Relaxed structures from a DFT study of interstitial N next to interstitial O in Si (Fd-3m)

They can include metastable forms, forms that only their symmetry keeps from distorting, and reference structures, such as a clean host or a free molecule. Many lattices were held, and may come from another functional. Learned potentials proposed many of the starting structures, and made any amorphous part.

A supercell with the defect (1 N, 1 O and 216 Si atoms, charge -1), relaxed in r2SCAN:
218
Lattice="16.3327 0 0 0 0 16.3327 0 -16.3327 0" pbc="T T T"
Si 6.149 -15.653 0.697
Si 11.557 -15.651 0.686
Si 0.684 -15.648 0.679
Si 3.417 -12.908 0.689
Si 8.842 -12.929 0.686
Si 14.29 -12.917 0.685
Si 0.689 -10.181 0.668
Si 6.124 -10.206 0.68
Si 11.567 -10.203 0.687
Si 3.406 -7.486 0.66
Si 8.844 -7.486 0.679
Si 14.292 -7.511 0.698
Si 0.688 -4.777 0.672
Si 6.125 -4.767 0.66
Si 11.544 -4.777 0.69
Si 8.82 -2.05 0.665
Si 3.416 -2.049 0.672
Si 14.287 -2.045 0.68
Si 4.789 -14.281 2.03
Si 10.204 -14.29 2.047
Si 15.656 -14.284 2.032
Si 7.484 -11.567 2.045
Si 12.929 -11.564 2.048
Si 2.051 -11.537 2.027
Si 15.655 -8.866 2.046
Si 4.763 -8.842 2.037
Si 10.206 -8.845 2.046
Si 2.049 -6.139 2.03
Si 7.482 -6.124 2.037
Si 12.92 -6.149 2.029
Si 4.779 -3.409 2.03
Si 10.173 -3.411 2.028
Si 15.655 -3.416 2.022
Si 2.056 -0.682 2.022
Si 7.507 -0.682 2.044
Si 12.924 -0.683 2.034
Si 3.436 -15.654 3.365
Si 8.852 -15.655 3.412
Si 14.296 -15.656 3.384
Si 0.688 -12.905 3.37
Si 6.135 -12.931 3.415
Si 11.57 -12.931 3.403
Si 3.408 -10.201 3.408
Si 8.848 -10.21 3.406
Si 14.294 -10.214 3.412
Si 0.69 -7.516 3.384
Si 6.125 -7.486 3.402
Si 11.569 -7.496 3.415
Si 3.421 -4.783 3.38
Si 8.837 -4.771 3.411
Si 14.292 -4.797 3.365
Si 0.697 -2.058 3.37
Si 6.156 -2.052 3.384
Si 11.541 -2.05 3.368
Si 2.089 -14.259 4.681
Si 12.939 -14.299 4.748
Si 15.655 -6.167 4.72
Si 2.061 -3.42 4.727
Si 12.895 -3.448 4.679
Si 4.806 -0.683 4.719
Si 15.669 -0.695 4.718
Si 7.497 -14.293 4.777
Si 4.769 -11.566 4.768
Si 10.212 -11.573 4.769
Si 15.659 -11.572 4.762
Si 12.932 -8.858 4.777
Si 2.05 -8.848 4.775
Si 7.487 -8.848 4.764
Si 4.768 -6.128 4.768
Si 10.205 -6.13 4.769
Si 7.484 -3.411 4.779
Si 10.211 -0.687 4.762
Si 0.756 -15.634 5.998
Si 0.716 -4.84 6.044
Si 3.478 -2.076 6.047
Si 14.272 -2.116 5.993
Si 6.125 -15.656 6.126
Si 11.59 -15.67 6.108
Si 14.308 -12.952 6.108
Si 3.402 -12.93 6.121
Si 8.869 -12.943 6.14
Si 0.682 -10.214 6.131
Si 6.132 -10.209 6.131
Si 11.581 -10.231 6.14
Si 3.404 -7.481 6.138
Si 8.847 -7.494 6.13
Si 14.294 -7.487 6.126
Si 6.113 -4.765 6.145
Si 11.568 -4.763 6.122
Si 8.852 -2.044 6.132
Si 15.633 -3.507 7.305
Si 2.149 -0.658 7.313
Si 15.739 -14.312 7.38
Si 12.951 -0.767 7.378
Si 4.756 -14.295 7.488
Si 10.24 -14.315 7.494
Si 2.034 -11.584 7.499
Si 7.497 -11.576 7.49
Si 12.953 -11.6 7.493
Si 10.214 -8.858 7.49
Si 4.768 -8.847 7.488
Si 15.656 -8.845 7.488
Si 2.065 -6.104 7.5
Si 7.487 -6.129 7.489
Si 12.934 -6.117 7.487
Si 4.737 -3.426 7.507
Si 10.224 -3.395 7.5
Si 7.483 -0.685 7.49
Si 0.633 -1.996 8.432
Si 14.672 -16.033 8.54
Si 3.386 -15.672 8.834
Si 8.848 -15.655 8.848
Si 6.123 -12.931 8.846
Si 3.401 -10.21 8.847
Si 14.293 -10.211 8.848
Si 0.687 -7.474 8.839
Si 11.569 -7.484 8.845
Si 8.849 -4.763 8.848
Si 14.313 -4.747 8.828
Si 6.11 -2.049 8.843
Si 0.668 -12.966 8.85
Si 11.628 -12.989 8.87
Si 8.863 -10.225 8.859
Si 6.111 -7.472 8.856
Si 3.282 -4.655 8.918
Si 11.606 -2.03 8.851
N 15.823 -0.855 9.093
O 14.011 -15.378 9.888
Si 2.018 -14.328 10.221
Si 7.485 -14.29 10.207
Si 4.759 -11.572 10.21
Si 10.238 -11.599 10.211
Si 15.645 -11.579 10.208
Si 2.041 -8.84 10.204
Si 7.486 -8.847 10.201
Si 12.929 -8.845 10.207
Si 4.721 -6.08 10.169
Si 10.214 -6.119 10.21
Si 15.657 -6.113 10.199
Si 7.48 -3.401 10.204
Si 12.974 -3.375 10.22
Si 1.741 -3.105 10.224
Si 4.754 -0.683 10.204
Si 10.22 -0.672 10.208
Si 12.906 -14.269 10.417
Si 16.123 -1.133 10.802
Si 3.395 -7.457 11.55
Si 6.095 -4.756 11.549
Si 6.117 -15.652 11.563
Si 3.391 -12.948 11.56
Si 8.834 -12.92 11.573
Si 0.681 -10.212 11.561
Si 6.114 -10.196 11.565
Si 11.557 -10.194 11.573
Si 8.835 -7.474 11.564
Si 14.291 -7.477 11.559
Si 0.623 -4.701 11.564
Si 11.59 -4.75 11.56
Si 3.333 -1.984 11.563
Si 8.85 -2.042 11.561
Si 0.712 -15.578 11.739
Si 11.486 -15.639 11.656
Si 14.277 -12.848 11.654
Si 14.233 -2.075 11.738
Si 4.763 -14.291 12.933
Si 2.04 -11.573 12.926
Si 7.475 -11.553 12.926
Si 4.753 -8.823 12.911
Si 10.191 -8.835 12.925
Si 15.651 -8.841 12.918
Si 2.023 -6.082 12.883
Si 7.463 -6.112 12.91
Si 12.93 -6.125 12.933
Si 4.722 -3.38 12.882
Si 10.213 -3.399 12.926
Si 7.482 -0.678 12.92
Si 10.153 -14.266 12.981
Si 15.628 -14.225 13
Si 12.904 -11.512 12.98
Si 15.6 -3.45 13.029
Si 12.872 -0.657 12.992
Si 2.082 -0.63 13.023
Si 8.816 -15.654 14.315
Si 14.274 -15.636 14.321
Si 0.686 -12.9 14.333
Si 6.123 -12.924 14.287
Si 11.553 -12.915 14.313
Si 3.403 -10.198 14.271
Si 8.841 -10.203 14.291
Si 14.293 -10.176 14.314
Si 0.681 -7.464 14.259
Si 6.121 -7.481 14.282
Si 11.562 -7.485 14.286
Si 3.392 -4.75 14.265
Si 8.837 -4.764 14.271
Si 0.676 -2.04 14.301
Si 6.102 -2.042 14.258
Si 11.542 -2.045 14.329
Si 3.447 -15.632 14.36
Si 14.268 -4.812 14.362
Si 4.764 -11.555 15.64
Si 2.041 -8.829 15.62
Si 7.481 -8.841 15.65
Si 4.756 -6.115 15.628
Si 10.194 -6.124 15.64
Si 2.043 -3.402 15.648
Si 7.467 -3.401 15.619
Si 2.055 -14.269 15.678
Si 7.474 -14.284 15.661
Si 12.917 -14.276 15.672
Si 10.196 -11.557 15.666
Si 15.655 -11.542 15.672
Si 12.923 -8.835 15.661
Si 15.653 -6.162 15.677
Si 12.908 -3.414 15.679
Si 4.801 -0.68 15.676
Si 10.185 -0.681 15.67
Si 15.65 -0.678 15.657
